Relaxed structures: I4/mmm MoSi2(110) on R-3m B6O(0001)

4 cells of MoSi2(110) on 3 of B6O(0001), with [1-1-1] along [1-100]; the film is strained by +3.1% and +2.9% in the plane and −0.9% along its normal. The learned potential PET-MAD placed the film on the substrate, for up to three pairs of terminations. DFT then relaxed up to 6 Å on each side of the interface, with the rest of the substrate held and the rest of the film rigid, and the same atoms of each slab alone.

The interface (144 B, 24 Mo, 24 O and 48 Si atoms), relaxed in r2SCAN+rVV10:
240
Lattice="0 9.3058 0 -8.0591 -4.6529 0 0 0 43.2" pbc="T T F"
B -6.19 -3.572 7.599
B -5.372 -2.159 7.6
B -7.245 1.081 7.598
B -3.503 1.081 7.599
B -1.873 1.081 7.598
B -2.686 2.494 7.6
B -4.559 5.734 7.598
B -0.817 5.734 7.599
B 0.001 7.147 7.6
O -2.686 -1.55 8.345
O -5.372 3.103 8.345
O 0.001 3.103 8.345
B -6.801 -2.275 8.557
B -3.942 -2.275 8.552
B -2.686 -0.099 8.554
B -6.628 2.378 8.552
B -4.114 2.378 8.557
B -1.255 2.378 8.552
B -5.372 4.554 8.554
B 0 4.554 8.554
B -1.428 7.03 8.557
B -6.802 -3.925 9.215
B -5.373 -1.45 9.215
B -6.628 0.726 9.211
B -4.115 0.728 9.215
B -1.255 0.726 9.211
B -2.687 3.203 9.215
B -3.941 5.379 9.211
B -1.429 5.381 9.215
B 0 7.856 9.215
O -5.372 0.001 9.504
O 0 0.001 9.504
O -2.686 4.654 9.504
B -6.254 -2.591 10.247
B -4.49 -2.591 10.245
B -8.058 0.533 10.247
B -2.685 0.533 10.247
B -7.177 2.062 10.245
B -3.568 2.061 10.247
B -1.804 2.062 10.245
B -5.371 5.186 10.247
B -0.882 6.714 10.247
B -7.169 -2.065 11.554
B -3.576 -2.065 11.554
B -2.686 -0.523 11.554
B -6.263 2.588 11.554
B -4.483 2.588 11.554
B -0.89 2.588 11.554
B -5.373 4.13 11.554
B 0 4.13 11.554
B -1.796 7.241 11.554
O -5.373 0 12.385
O 0 0 12.385
O -2.686 4.653 12.385
B -6.647 -0.736 12.612
B -4.098 -0.736 12.612
B -1.275 -0.736 12.612
B -5.373 1.472 12.612
B 0 1.472 12.612
B -6.784 3.917 12.612
B -3.961 3.917 12.612
B -1.412 3.917 12.612
B -2.686 6.125 12.612
B -6.647 -2.366 13.258
B -4.098 -2.366 13.258
B -2.686 0.079 13.258
B -6.784 2.287 13.258
B -3.961 2.287 13.258
B -1.412 2.287 13.258
B -5.373 4.732 13.258
B 0 4.732 13.258
B -1.275 6.94 13.258
O -5.373 -3.102 13.485
O -2.686 1.551 13.485
O 0 6.204 13.485
B -7.169 -1.037 14.316
B -3.576 -1.037 14.316
B -1.796 -1.037 14.316
B -5.373 2.074 14.316
B 0 2.074 14.316
B -6.263 3.616 14.316
B -4.483 3.616 14.316
B -0.89 3.616 14.316
B -2.686 6.727 14.316
B -6.263 -0.514 15.641
B -4.483 -0.514 15.641
B -0.89 -0.514 15.641
B -5.373 1.028 15.641
B 0 1.028 15.641
B -7.169 4.139 15.641
B -3.576 4.139 15.641
B -1.796 4.139 15.641
B -2.686 5.681 15.641
O -5.373 -3.102 16.472
O -2.686 1.551 16.472
O 0 6.204 16.472
B -6.647 -3.838 16.698
B -5.373 -1.63 16.698
B -6.784 0.815 16.698
B -3.961 0.815 16.698
B -1.412 0.815 16.698
B -2.686 3.023 16.698
B -4.098 5.468 16.698
B -1.275 5.468 16.698
B 0 7.676 16.698
B -6.784 -0.815 17.345
B -3.961 -0.815 17.345
B -1.412 -0.815 17.345
B -5.373 1.63 17.345
B 0 1.63 17.345
B -6.647 3.838 17.345
B -4.098 3.838 17.345
B -1.275 3.838 17.345
B -2.686 6.283 17.345
O -2.686 -1.551 17.572
O -5.373 3.102 17.572
O 0 3.102 17.572
B -7.17 -4.14 18.404
B -5.378 -1.03 18.398
B -6.263 0.518 18.397
B -4.478 0.509 18.396
B -0.886 0.515 18.417
B -8.056 3.628 18.417
B -2.683 3.624 18.397
B -3.581 5.164 18.398
B -1.799 5.174 18.396
B -6.276 -3.623 19.738
B -5.386 -2.079 19.72
B -7.171 1.043 19.719
B -3.57 1.026 19.718
B -2.682 2.576 19.72
B -4.493 5.683 19.721
B -0.898 5.701 19.72
B -1.788 1.038 19.762
B -8.055 2.586 19.761
O -2.679 -1.546 20.528
O -5.393 3.096 20.518
O -0.016 3.091 20.523
B -4.119 2.365 20.745
B -0.012 4.56 20.749
B -6.803 -2.289 20.791
B -3.957 -2.283 20.77
B -2.686 -0.089 20.797
B -6.636 2.352 20.82
B -1.281 2.383 20.822
B -5.383 4.559 20.791
B -1.419 7.027 20.796
B -5.367 -1.479 21.404
B -6.654 0.698 21.393
B -4.118 0.726 21.392
B -2.723 3.196 21.393
B -3.963 5.399 21.404
B -1.43 5.382 21.396
B -1.294 0.752 21.505
B -8.053 3.161 21.503
B -6.781 5.389 21.453
O -5.379 -0.015 21.616
O -2.701 4.656 21.619
O -0.005 -0.001 21.783
B -4.452 -2.569 22.436
B -3.659 2.071 22.393
B -0.035 5.106 22.4
B -6.221 -2.584 22.465
B -2.734 0.561 22.483
B -7.178 1.936 22.529
B -1.919 2.119 22.529
B -5.345 5.21 22.468
B -0.878 6.668 22.482
Si -6.732 -2.192 24.386
Si -2.732 -0.141 24.392
Si -6.375 2.44 24.39
Si -1.07 2.515 24.401
Si -5.254 4.559 24.39
Si -1.518 6.964 24.389
Si -5.259 0.002 24.618
Mo -7.932 0.135 24.584
Mo -3.822 2.339 24.582
Mo -7.979 4.681 24.607
Si -2.599 4.712 24.622
Mo -3.994 6.995 24.663
Mo -5.92 5.865 26.641
Si -7.278 -1.101 26.703
Mo -5.942 1.244 26.724
Si -3.212 1.187 26.701
Si -0.572 1.178 26.67
Si -7.303 3.535 26.663
Si -4.575 3.52 26.7
Mo -1.873 3.501 26.725
Si -0.554 5.901 26.697
Mo -1.918 8.171 26.742
Si -4.607 -1.107 26.761
Si -3.245 5.841 26.756
Si -6.601 -2.304 28.933
Si -6.598 2.361 28.944
Si -1.238 2.38 28.946
Mo -7.938 4.703 28.948
Si -5.278 4.71 28.933
Si -1.242 7.04 28.948
Mo -7.95 0.045 28.962
Si -2.567 0.025 28.951
Si -5.281 0.071 28.955
Mo -3.92 2.368 28.961
Si -2.561 4.668 28.954
Mo -3.934 7.013 28.962
Si -7.291 -1.098 31.19
Si -4.585 -1.143 31.19
Mo -5.935 1.205 31.189
Si -3.262 1.228 31.19
Si -0.555 1.184 31.19
Si -4.585 3.51 31.19
Mo -1.906 3.531 31.189
Si -7.291 3.555 31.19
Si -0.555 5.837 31.19
Mo -5.935 5.858 31.189
Si -3.262 5.881 31.19
Mo -1.906 8.184 31.189
Si -6.596 -2.303 33.433
Mo -7.949 0.041 33.389
Si -2.566 0.023 33.433
Si -5.277 0.063 33.432
Si -6.596 2.349 33.433
Mo -3.919 2.367 33.389
Si -1.248 2.39 33.432
Mo -7.949 4.694 33.389
Si -5.277 4.716 33.432
Si -2.566 4.676 33.433
Mo -3.919 7.02 33.389
Si -1.248 7.043 33.432
Mo -5.931 1.207 35.545
Mo -1.901 3.534 35.545
Mo -5.931 5.86 35.545
Mo -1.901 8.187 35.545
Si -7.288 -1.098 35.627
Si -4.576 -1.141 35.627
Si -3.259 1.229 35.627
Si -0.547 1.185 35.627
Si -4.576 3.512 35.627
Si -7.288 3.555 35.627
Si -0.547 5.838 35.627
Si -3.259 5.881 35.627

The strained slab of I4/mmm MoSi2(110) alone (24 Mo and 48 Si atoms), relaxed in r2SCAN+rVV10:
72
Lattice="0 9.3058 0 -8.0591 -4.6529 0 0 0 25.6" pbc="T T F"
Si -6.657 -2.379 7.206
Si -2.628 -0.052 7.206
Si -5.36 0.076 7.206
Si -6.657 2.274 7.206
Si -1.33 2.403 7.206
Si -2.628 4.601 7.206
Si -5.36 4.729 7.206
Si -1.33 7.055 7.206
Mo -8.024 0.012 7.298
Mo -3.994 2.338 7.298
Mo -8.024 4.665 7.298
Mo -3.994 6.991 7.298
Si -4.655 -1.174 9.41
Si -7.363 -1.129 9.411
Si -3.333 1.198 9.411
Si -0.625 1.152 9.41
Si -7.363 3.524 9.411
Si -4.655 3.478 9.41
Si -0.625 5.805 9.41
Si -3.333 5.851 9.411
Mo -6.009 1.175 9.456
Mo -1.979 3.501 9.456
Mo -6.009 5.828 9.456
Mo -1.979 8.154 9.456
Si -6.674 -2.326 11.674
Mo -8.024 0.012 11.675
Si -5.344 0.023 11.673
Si -2.644 0.001 11.674
Si -6.674 2.327 11.674
Mo -3.995 2.338 11.675
Si -1.315 2.349 11.673
Mo -8.024 4.665 11.675
Si -5.344 4.676 11.673
Si -2.644 4.653 11.674
Mo -3.995 6.991 11.675
Si -1.315 7.002 11.673
Si -4.658 -1.173 13.911
Si -7.364 -1.129 13.911
Mo -6.008 1.174 13.91
Si -3.335 1.198 13.911
Si -0.628 1.153 13.911
Si -7.364 3.524 13.911
Si -4.658 3.479 13.911
Mo -1.979 3.501 13.91
Mo -6.008 5.827 13.91
Si -0.628 5.806 13.911
Si -3.335 5.85 13.911
Mo -1.979 8.153 13.91
Mo -8.021 0.01 16.11
Mo -3.992 2.337 16.11
Mo -8.021 4.663 16.11
Mo -3.992 6.99 16.11
Si -6.669 -2.334 16.153
Si -5.35 0.033 16.153
Si -2.639 -0.008 16.153
Si -6.669 2.319 16.153
Si -1.321 2.359 16.153
Si -2.639 4.645 16.153
Si -5.35 4.686 16.153
Si -1.321 7.012 16.153
Si -4.649 -1.172 18.347
Si -7.361 -1.129 18.348
Mo -6.003 1.177 18.266
Si -3.331 1.198 18.348
Si -0.62 1.155 18.347
Si -7.361 3.524 18.348
Si -4.649 3.481 18.347
Mo -1.974 3.503 18.266
Mo -6.003 5.829 18.266
Si -0.62 5.808 18.347
Si -3.331 5.851 18.348
Mo -1.974 8.156 18.266
